Relaxed surfaces of MgGeIn2Sb4 (I-42m)

Miller indices refer to the conventional cell with roughly a = 6.4 Å, c = 12.7 Å. A slab's termination, or an adsorbate's site, needn't be the most stable one. Unless it was free, the lattice is the bulk crystal's, which may come from another functional.

A (102) slab (5 Ge, 10 In, 5 Mg and 20 Sb atoms), relaxed in r2SCAN+rVV10:
40
Lattice="6.4796 0 0 0 18.0192 0 0 0 23.5508" pbc="T T F"
Sb 4.675 2.264 6.814
Sb 4.947 6.88 6.971
Sb 4.925 11.01 7.109
Sb 4.543 15.63 7.104
Mg 6.049 17.973 7.625
In 6.098 4.422 7.782
In 6.153 13.459 7.839
Ge 6.176 8.888 7.959
Sb 1.822 17.856 9.349
In 3.518 2.133 9.382
Mg 3.441 6.62 9.418
Ge 3.349 15.694 9.449
In 3.351 11.164 9.513
Sb 1.747 4.37 9.612
Sb 1.716 8.862 9.578
Sb 1.818 13.522 9.603
Sb 4.879 15.658 11.645
In 0.128 17.916 11.604
Sb 5.049 2.236 11.791
Ge 0.202 4.35 11.775
Sb 5.049 6.463 11.76
Mg 0.036 13.359 11.775
In 0.128 8.803 11.947
Sb 4.879 11.06 11.906
Sb 1.747 4.329 13.938
Sb 1.818 13.196 13.947
In 3.351 15.554 14.037
Sb 1.716 17.856 13.973
Mg 3.441 2.079 14.132
Ge 3.349 11.024 14.102
In 3.518 6.566 14.169
Sb 1.822 8.862 14.202
Ge 6.176 17.83 15.591
In 6.153 13.259 15.712
In 6.098 4.277 15.769
Mg 6.049 8.745 15.926
Sb 4.543 11.088 16.447
Sb 4.925 15.708 16.442
Sb 4.947 1.819 16.58
Sb 4.675 6.435 16.736

A (211) slab (4 Ge, 8 In, 4 Mg and 16 Sb atoms), relaxed in r2SCAN+rVV10 with the first 12 atoms held:
32
Lattice="7.7576 0 0 -0.3606 12.0008 0 0 0 25.1725" pbc="T T F"
In 6.224 5.96 10.699
Sb 3.546 6.735 11.124
Mg 5.052 1.668 11.405
Sb 2.441 2.637 11.805
In 3.518 9.377 12.11
Sb 0.84 10.226 12.356
Ge 2.345 5.085 12.816
Sb -0.151 5.909 13.157
In 1.173 0.793 13.522
Sb 6.252 1.568 13.947
Mg 7.397 8.502 14.228
Sb 4.786 9.471 14.628
Sb 2.305 4.048 7.319
Ge 4.248 2.619 8.121
Sb 0.572 11.765 8.053
In 3.305 11.975 8.51
Sb 7.19 7.738 8.7
Mg 1.88 6.375 8.902
In 1.092 2.343 9.283
Sb 6.246 3.416 9.527
Ge -0.22 10.047 9.924
Sb 5.066 11.016 10.422
In 6.335 4.138 15.104
Sb 3.548 5.089 15.205
Ge 4.777 11.951 15.645
In 2.902 7.804 15.845
Sb 2.659 0.768 15.976
Mg 1.795 3.357 16.617
Sb 0.46 8.208 17.001
In 0.459 10.971 17.034
Sb 7.02 3.374 17.77
Sb 6.386 0.541 17.946

A (110) slab (3 Ge, 6 In, 3 Mg and 12 Sb atoms), relaxed in r2SCAN+rVV10 with the first 8 atoms held:
24
Lattice="7.7576 0 0 -2.3454 7.3945 0 0 0 25.8914" pbc="T T F"
Mg 0 0 11.752
Sb 0.21 2.806 11.752
Ge 2.706 3.697 11.752
Sb 2.801 6.346 11.752
Sb 3.907 2.819 13.946
In 3.879 0 14.043
In -1.173 3.697 14.043
Sb -1.145 6.516 14.14
Sb -0.167 2.749 6.894
Sb 2.741 6.722 6.894
Mg 2.297 3.997 7.642
Ge 7.353 0.296 7.688
Sb -1.128 6.504 9.341
In -1.147 3.661 9.405
In 1.576 7.381 9.405
Sb 3.92 2.809 9.583
Sb 0.165 2.648 16.306
Sb 2.938 6.437 16.306
Ge -2.343 7.393 16.342
Mg 2.839 3.6 16.491
In 3.596 0.377 18.083
In 6.14 3.853 18.083
Sb -1.303 6.631 18.656
Sb 3.757 2.928 19.108

A (116) slab (6 Ge, 12 In, 6 Mg and 24 Sb atoms), relaxed in r2SCAN+rVV10 with the first 16 atoms held:
48
Lattice="9.1635 0 0 0 15.1037 0 0 0 24.3801" pbc="T T F"
Mg 0 6.764 10.968
Ge 4.582 6.764 10.968
In 2.291 14.316 10.968
In 6.873 14.316 10.968
Sb 0 9.554 11.332
Sb 4.582 9.377 11.413
Sb 2.194 1.978 11.513
Sb 6.97 1.978 11.513
Ge 0 2.595 12.867
Mg 4.582 2.595 12.867
In 2.291 10.146 12.867
In 6.873 10.146 12.867
Sb 4.582 5.384 13.231
Sb 0 5.208 13.312
Sb 2.388 12.912 13.412
Sb 6.776 12.912 13.412
Sb 0.032 3.06 7.127
Sb 2.108 10.625 7.418
Sb 6.958 10.599 7.492
Sb 4.61 2.671 7.565
Mg 0.798 0.479 7.746
In 1.366 8.005 7.899
Ge 3.513 0.429 8.025
In 7.657 7.97 7.987
In 7.063 3.151 8.925
Mg 4.5 10.788 8.929
In 2.152 3.347 8.951
Ge 9.14 10.974 8.983
Sb 4.605 13.647 9.452
Sb 9.151 13.557 9.53
Sb 6.75 5.96 9.679
Sb 2.406 6.084 9.663
In 6.853 5.708 14.835
In 2.312 5.923 14.845
Ge 4.642 13.345 14.839
Mg 9.132 13.481 14.868
Sb 4.568 0.9 15.167
Sb 9.154 1.272 15.227
Sb 6.709 8.515 15.242
Sb 1.975 8.807 15.423
Ge 8.769 9.789 16.108
In 6.72 2.305 16.228
In 2.419 2.355 16.183
Mg 4.465 9.907 16.263
Sb 8.204 12.047 17.223
Sb 5.348 12.357 17.252
Sb 6.019 4.717 17.399
Sb 3.126 4.756 17.369

A (101) slab (6 Ge, 12 In, 6 Mg and 24 Sb atoms), relaxed in r2SCAN+rVV10 with the first 24 atoms held:
48
Lattice="7.7576 0 0 -2.3454 11.7749 0 0 0 31.6038" pbc="T T F"
Mg 5.052 1.244 12.109
Mg 0 7.131 12.109
Sb 3.851 3.654 12.925
Sb -1.2 9.541 12.925
In 1.173 3.027 13.547
In 3.879 8.914 13.547
Sb -0.21 5.369 14.292
Sb 2.496 11.257 14.292
Ge 5.052 4.809 14.986
Ge 0 10.697 14.986
Sb 1.145 1.181 15.68
Sb 3.851 7.069 15.68
In 6.224 0.705 16.425
In 1.173 6.592 16.425
Sb 4.956 3.146 17.048
Sb -0.095 9.033 17.048
Mg 2.345 2.488 17.863
Mg 5.052 8.375 17.863
Sb 1.145 4.898 18.679
Sb 3.851 10.785 18.679
In 6.224 4.27 19.302
In 1.173 10.158 19.302
Sb 2.136 0.726 20.047
Sb 4.842 6.613 20.047
Sb 1.809 7.565 7.435
Sb 2.241 4.742 8.327
Sb 5.255 10.134 8.357
In 4.774 2.674 8.52
In -0.82 7.898 8.466
Ge -0.222 3.567 9.067
Ge 2.843 9.346 9.248
Sb 1.594 11.724 9.718
Sb 6.372 5.728 10.101
In -1.101 11.28 10.597
In 3.641 5.419 10.723
Sb -0.056 1.958 11.256
Sb 2.561 7.883 11.395
Ge 2.348 6.08 20.692
Ge 7.41 0.054 20.845
Sb 1.161 8.3 21.531
Sb 6.311 2.467 21.563
In 3.517 2.382 21.792
In 6.165 7.813 22.233
Sb 2.36 4.691 22.99
Mg -0.755 4.848 23.028
Sb 5.385 10.441 23.092
Mg 3.369 8.544 23.26
Sb 4.624 6.067 24.266

A (323) slab (7 Ge, 14 In, 7 Mg and 28 Sb atoms), relaxed in r2SCAN+rVV10 with the first 21 atoms held:
56
Lattice="12.0063 0 0 -4.7794 13.2625 0 0 0 25.6747" pbc="T T F"
Sb 6.858 5.058 10.928
In 6.003 2.374 11.077
Sb 2.795 6.402 11.331
Mg 1.748 3.796 11.49
Sb -1.577 7.86 11.578
In 9.5 5.217 11.902
Sb 6.144 9.125 12.122
Ge 5.245 6.639 12.315
Sb 1.846 10.744 12.578
In 0.991 8.06 12.728
Sb -2.217 12.088 12.982
Mg -3.264 9.482 13.14
Sb 10.196 0.284 13.229
In 4.488 10.903 13.553
Sb 5.911 1.549 13.772
Ge 0.233 12.325 13.966
Sb 1.613 3.168 14.229
In 0.758 0.484 14.378
Sb 9.556 4.512 14.633
Mg 8.509 1.906 14.791
Sb 5.184 5.97 14.879
Sb 4.505 5.696 7.08
Sb 0.469 7.545 7.523
Sb 8.558 8.426 7.536
Ge 2.995 4.104 8.389
In 0.414 4.954 8.542
Mg 6.829 6.447 8.498
Sb -0.428 11.193 8.554
In 3.094 7.558 8.734
In 7.008 10.402 8.691
Sb -4.694 13.161 8.922
Ge -1.303 8.768 9.07
Sb 7.865 1.022 9.387
Sb 4.47 9.866 9.767
Mg 2.014 11.732 9.944
Sb 3.485 2.153 9.992
In -2.179 12.669 10.159
Sb -0.866 3.42 10.517
Ge 10.209 0.852 10.578
In 4.175 3.25 15.389
Sb 0.883 7.211 15.477
In 7.845 6.449 15.568
Ge 0.029 4.671 15.682
Sb 8.457 9.104 15.963
Mg 3.508 7.801 16.107
In -0.785 9.282 16.297
Sb 4.643 10.292 16.372
Sb 0.223 11.908 16.625
In 3.017 12.408 17.092
Sb -4.12 12.805 17.085
Mg 3.153 0.64 17.563
In 11.006 1.665 17.741
Sb 8.235 1.776 17.689
Ge 6.936 10.402 17.817
Sb 3.405 3.337 18.161
Sb 0.587 3.993 18.207

A (211) slab (4 Ge, 8 In, 4 Mg and 16 Sb atoms), relaxed in r2SCAN+rVV10 with the first 12 atoms held:
32
Lattice="7.7576 0 0 -0.3606 12.0008 0 0 0 25.2672" pbc="T T F"
Mg 2.345 6.834 10.699
Sb 7.492 7.803 11.099
In 1.173 2.543 11.405
Sb 6.252 3.392 11.65
Ge 7.397 10.252 12.11
Sb 4.901 11.076 12.451
In 6.224 5.96 12.816
Sb 3.546 6.735 13.241
Mg 5.052 1.668 13.522
Sb 2.441 2.637 13.922
In 3.518 9.377 14.228
Sb 0.84 10.226 14.474
Sb 5.707 5.049 7.341
Sb 4.741 0.926 7.87
Sb 3.111 8.604 8.562
Mg 7.199 0.227 8.656
In 0.211 5.121 8.905
In 5.445 7.332 9.088
Ge 5.062 3.213 9.204
Sb 2.684 4.213 9.751
In 3.684 10.991 9.881
Sb 1.008 11.864 10.513
Ge 2.338 5.026 15.021
Sb 7.554 6.07 15.365
In 1.528 0.745 15.702
Sb 6.571 1.565 15.916
Mg 6.709 8.765 15.935
In 5.842 4.169 16.464
Ge 4.726 0.166 16.991
Sb 4.238 9.575 17.02
Sb 3.278 4.408 17.551
Sb 2.839 1.602 18.103

A (312) slab (6 Ge, 12 In, 6 Mg and 24 Sb atoms), relaxed in r2SCAN+rVV10 with the first 16 atoms held:
48
Lattice="7.7576 0 0 -3.0667 17.3979 0 0 0 24.6289" pbc="T T F"
Mg 5.052 0.73 11.065
In 6.224 5.079 11.065
Ge -0.361 9.429 11.065
In 0.812 13.778 11.065
Sb -1.866 14.576 11.445
Sb 4.901 10.187 11.534
Sb 2.441 1.621 11.617
Sb 3.546 5.775 11.61
Ge 2.345 3.872 13.012
In 3.518 8.222 13.012
Mg 4.691 12.571 13.012
In -1.894 16.921 13.012
Sb 0.84 9.02 13.392
Sb -0.151 4.63 13.482
Sb 6.252 0.219 13.557
Sb 2.08 13.463 13.564
Sb 3.377 8.607 7.097
Ge 4.856 2.491 7.165
Sb 4.451 13.075 7.408
Sb -2.122 17.009 7.488
In 3.729 0.091 7.794
Sb 2.795 3.852 8.056
In 5.713 7.893 8.074
Mg -0.78 12.772 8.289
Mg 2.668 6.511 8.954
In 3.772 10.793 8.985
In 1.019 1.95 9.131
Ge 4.678 15.124 9.108
Sb 6.157 2.761 9.515
Sb 2.109 15.739 9.516
Sb 1 11.247 9.673
Sb -0.036 7.134 9.751
In 0.997 11.354 15.022
Ge 1.998 15.653 15
In 6.482 2.605 15.1
Mg -0.41 6.965 15.134
Sb 3.77 3.558 15.223
Sb -1.732 11.907 15.413
Sb -0.51 16.571 15.516
Sb 4.685 8.081 15.588
In -2.225 14.482 16.243
In 2.92 6.021 16.375
Mg 1.958 1.844 16.466
Ge 4.633 10.392 17.054
Sb 2.946 14.661 17.344
Sb 2.35 11.81 17.48
Sb 0.493 5.846 17.645
Sb -0.231 3.058 17.679

A (312) slab (6 Ge, 12 In, 6 Mg and 24 Sb atoms), relaxed in r2SCAN+rVV10 with the first 16 atoms held:
48
Lattice="7.7576 0 0 -3.0667 17.3979 0 0 0 24.6289" pbc="T T F"
Mg 5.052 0.73 11.065
In 6.224 5.079 11.065
Ge -0.361 9.429 11.065
In 0.812 13.778 11.065
Sb -1.866 14.576 11.445
Sb 4.901 10.187 11.534
Sb 2.441 1.621 11.617
Sb 3.546 5.775 11.61
Ge 2.345 3.872 13.012
In 3.518 8.222 13.012
Mg 4.691 12.571 13.012
In -1.894 16.921 13.012
Sb 0.84 9.02 13.392
Sb -0.151 4.63 13.482
Sb 6.252 0.219 13.557
Sb 2.08 13.463 13.564
Ge 4.878 2.462 7.14
Sb 3.373 8.576 7.1
Sb 4.439 13.058 7.41
Sb -2.119 16.996 7.484
In 3.736 0.073 7.789
Sb 2.792 3.813 7.999
In 5.707 7.864 8.082
Mg -0.787 12.696 8.243
Mg 2.67 6.458 8.947
In 3.769 10.766 8.979
In 1.018 1.94 9.124
Ge 4.684 15.112 9.105
Sb 6.152 2.757 9.508
Sb 2.12 15.737 9.525
Sb 1.007 11.247 9.684
Sb -0.03 7.131 9.754
In 0.999 11.353 15.02
Ge 1.997 15.653 15
In 6.485 2.605 15.102
Mg -0.414 6.965 15.135
Sb 3.771 3.558 15.224
Sb -1.729 11.911 15.415
Sb -0.51 16.577 15.519
Sb 4.68 8.084 15.592
In -2.227 14.487 16.239
In 2.917 6.019 16.377
Mg 1.961 1.851 16.48
Ge 4.633 10.397 17.054
Sb 2.946 14.664 17.346
Sb 2.35 11.813 17.479
Sb 0.488 5.843 17.645
Sb -0.236 3.057 17.684

A (103) slab (6 Ge, 12 In, 6 Mg and 24 Sb atoms), relaxed in r2SCAN+rVV10 with the first 18 atoms held:
48
Lattice="6.4796 0 0 0 23.1218 0 0 0 24.8657" pbc="T T F"
Ge 3.24 9.503 10.679
Ge 0 21.064 10.679
Sb 4.928 0.052 11.089
Sb 1.689 11.613 11.089
In 0 2.361 11.556
In 3.24 13.922 11.556
Sb 4.791 4.554 12.096
Sb 1.551 16.115 12.096
Mg 0 6.779 12.433
Mg 3.24 18.34 12.433
Sb 4.791 9.004 12.769
Sb 1.551 20.565 12.769
In 0 11.198 13.31
In 3.24 22.759 13.31
Sb 1.689 1.946 13.776
Sb 4.928 13.507 13.776
Ge 3.24 4.056 14.187
Ge 0 15.616 14.187
Sb 4.892 5.398 7.471
Sb 2.351 16.324 7.821
Ge 5.602 3.009 8.297
Sb 4.345 9.985 8.323
Sb 1.224 21.269 8.32
In 6.035 7.738 8.545
In 2.866 18.984 8.695
Sb 4.464 14.708 9.105
Mg 2.849 0.258 9.208
Sb 1.586 2.81 9.197
Mg 5.886 12.074 9.344
In 3.223 5.059 9.747
In 0.128 16.479 9.705
Sb 1.687 7.38 10.287
Sb 5.103 18.83 10.36
Sb 1.863 6.289 14.505
Sb 4.927 17.74 14.579
In 6.462 20.06 15.119
In 3.368 8.641 15.16
Mg 2.646 13.045 15.522
Mg 6.089 1.74 15.657
Sb 4.826 22.31 15.669
Sb 1.224 10.411 15.76
In 6.106 6.136 16.17
In 2.795 17.382 16.32
Sb 4.464 3.85 16.546
Sb 1.105 15.135 16.543
Ge 2.362 22.11 16.569
Sb 5.591 8.795 17.045
Sb 1.652 19.722 17.394

A (112) slab (3 Ge, 6 In, 3 Mg and 12 Sb atoms), relaxed in r2SCAN+rVV10 with the first 8 atoms held:
24
Lattice="7.7576 0 0 0 9.1635 0 0 0 22.7828" pbc="T T F"
Sb 7.662 4.582 10.867
Sb 7.548 0 11.024
Sb 3.851 2.194 11.037
Sb 3.851 6.97 11.037
Ge 5.052 0 11.916
In 1.173 2.291 11.916
Mg 5.052 4.582 11.916
In 1.173 6.873 11.916
Sb 6.898 2.471 7.02
Sb 6.898 6.692 7.02
Sb 2.665 4.582 7.238
In 4.318 2.426 8.07
In 4.318 6.738 8.07
Mg 7.747 0 8.192
Ge 0.206 4.582 8.223
Sb 2.87 0 8.327
Sb 4.977 0 14.621
Sb 1.255 2.521 14.806
Sb 4.608 4.582 14.762
Sb 1.255 6.643 14.806
Mg 2.259 0 15.145
In 6.289 2.411 15.143
In 6.289 6.753 15.143
Ge 2.309 4.582 16.213

A (305) slab (7 Ge, 14 In, 7 Mg and 28 Sb atoms), relaxed in r2SCAN+rVV10 with the first 21 atoms held:
56
Lattice="6.4796 0 0 -3.2398 24.8011 0 0 0 25.4816" pbc="T T F"
Sb 4.791 11.483 10.748
In 0 9.226 10.85
Sb 4.928 6.88 11.056
Ge 0 4.74 11.259
Sb 4.928 2.6 11.462
In 0 0.254 11.668
Sb 1.551 22.798 11.77
Mg 3.24 20.569 12.076
Sb 1.551 18.34 12.383
In 3.24 16.083 12.485
Sb 1.689 13.736 12.691
Ge 3.24 11.597 12.894
Sb 1.689 9.457 13.097
In 3.24 7.11 13.303
Sb 1.551 4.853 13.405
Mg 3.24 2.624 13.712
Sb 1.551 0.395 14.019
In 0 22.939 14.121
Sb -1.551 20.593 14.327
Ge 0 18.453 14.53
Sb -1.551 16.313 14.733
Sb 1.037 22.301 7.184
Sb 1.536 17.752 7.552
Sb 1.552 13.664 7.841
Mg 3.046 23.856 8.042
In 2.752 20.213 8.099
Sb 1.18 9.094 8.257
Ge 2.836 15.742 8.581
Sb 1.07 4.681 8.823
In 2.669 11.305 8.924
Mg 2.678 6.996 9.313
Sb 1.848 0.138 9.412
In 2.91 2.805 9.605
Ge 0.004 22.675 9.622
Sb -1.57 20.527 9.838
In 0.039 18.189 9.989
Sb -1.616 15.898 10.161
Mg 0.101 13.639 10.345
Sb 4.843 11.753 15.016
In 0.107 14.027 15.055
Mg 0.1 9.57 15.457
Sb 4.876 7.306 15.596
In 0.001 4.989 15.792
Sb 5.003 2.625 15.919
In 2.722 20.819 16.071
Ge -0.006 0.402 16.186
Mg 2.714 16.27 16.519
Sb 1.423 23.287 16.575
In 2.725 11.84 16.863
Sb 1.182 18.606 16.868
Ge 2.822 7.363 17.17
In 2.739 2.771 17.562
Sb 1.305 14.093 17.603
Sb 1.586 9.474 17.929
Sb 1.676 0.289 18.163
Sb 1.587 5.295 18.164

A (305) slab (14 Ge, 28 In, 14 Mg and 56 Sb atoms), relaxed in r2SCAN+rVV10 with the first 42 atoms held:
112
Lattice="6.4796 0 0 0 49.6022 0 0 0 25.7885" pbc="T T F"
In 0 9.226 10.85
In 3.24 34.028 10.85
Sb 4.928 6.88 11.056
Sb 1.689 31.681 11.056
Ge 0 4.74 11.259
Ge 3.24 29.541 11.259
Sb 4.928 2.6 11.462
Sb 1.689 27.402 11.462
In 0 0.254 11.668
In 3.24 25.055 11.668
Sb 1.551 22.798 11.77
Sb 4.791 47.599 11.77
Mg 3.24 20.569 12.076
Mg 0 45.37 12.076
Sb 1.551 18.34 12.383
Sb 4.791 43.141 12.383
In 3.24 16.083 12.485
In 0 40.884 12.485
Sb 1.689 13.736 12.691
Sb 4.928 38.537 12.691
Ge 3.24 11.597 12.894
Ge 0 36.398 12.894
Sb 1.689 9.457 13.097
Sb 4.928 34.258 13.097
In 3.24 7.11 13.303
In 0 31.911 13.303
Sb 1.551 4.853 13.405
Sb 4.791 29.655 13.405
Mg 3.24 2.624 13.712
Mg 0 27.425 13.712
Sb 1.551 0.395 14.019
Sb 4.791 25.196 14.019
In 0 22.939 14.121
In 3.24 47.74 14.121
Sb 4.928 20.593 14.327
Sb 1.689 45.394 14.327
Ge 0 18.453 14.53
Ge 3.24 43.254 14.53
Sb 4.928 16.313 14.733
Sb 1.689 41.114 14.733
In 0 13.967 14.939
In 3.24 38.768 14.939
Sb 4.271 47.096 7.187
Sb 1.582 17.903 7.621
Sb 1.659 22.897 7.613
Sb 4.764 42.538 7.56
Sb 1.573 13.739 7.843
Sb 4.802 38.443 7.833
Mg 6.294 48.648 8.028
In 5.976 45.002 8.107
In 2.736 20.427 8.218
Sb 1.193 9.135 8.267
Sb 4.435 33.862 8.273
Ge 2.818 15.842 8.62
Ge 6.066 40.524 8.587
Sb 1.073 4.696 8.825
In 2.668 11.368 8.925
Sb 4.421 29.379 8.921
In 5.913 36.078 8.932
Sb 4.668 24.712 9.215
Mg 2.678 7.017 9.311
Mg 5.918 31.725 9.314
Sb 1.844 0.142 9.412
In 2.9 2.809 9.616
Ge 6.473 22.792 9.603
Ge 3.241 47.477 9.624
In 5.964 27.174 9.724
Sb 1.665 45.328 9.833
Sb 4.996 20.571 9.864
In 0.002 18.216 9.997
In 3.268 42.985 9.994
Sb 4.874 15.899 10.189
Sb 1.62 40.688 10.165
Mg 0.111 13.647 10.327
Mg 3.358 38.44 10.334
Sb 4.798 11.496 10.755
Sb 1.558 36.298 10.754
Sb 4.798 11.697 15.033
Sb 1.558 36.497 15.034
Mg 0.111 9.546 15.461
Mg 3.358 34.355 15.454
Sb 4.874 7.294 15.599
Sb 1.62 32.107 15.623
In 0.002 4.977 15.791
In 3.268 29.81 15.795
Sb 4.996 2.622 15.925
Sb 1.665 27.467 15.955
In 5.964 45.621 16.064
Ge 6.473 0.401 16.185
In 2.9 20.384 16.173
Ge 3.241 25.318 16.165
Sb 1.844 23.051 16.377
Mg 2.678 16.176 16.478
Mg 5.918 41.07 16.475
Sb 4.668 48.084 16.574
In 2.668 11.825 16.864
In 5.913 36.717 16.856
Sb 4.421 43.417 16.868
Sb 1.073 18.497 16.964
Ge 2.818 7.352 17.168
Ge 6.066 32.271 17.202
Sb 1.193 14.059 17.522
Sb 4.435 38.933 17.516
In 2.736 2.766 17.571
In 5.976 27.793 17.682
Mg 6.294 24.147 17.76
Sb 1.573 9.454 17.946
Sb 4.802 34.353 17.956
Sb 1.659 0.296 18.175
Sb 1.582 5.29 18.167
Sb 4.764 30.257 18.228
Sb 4.271 25.699 18.601
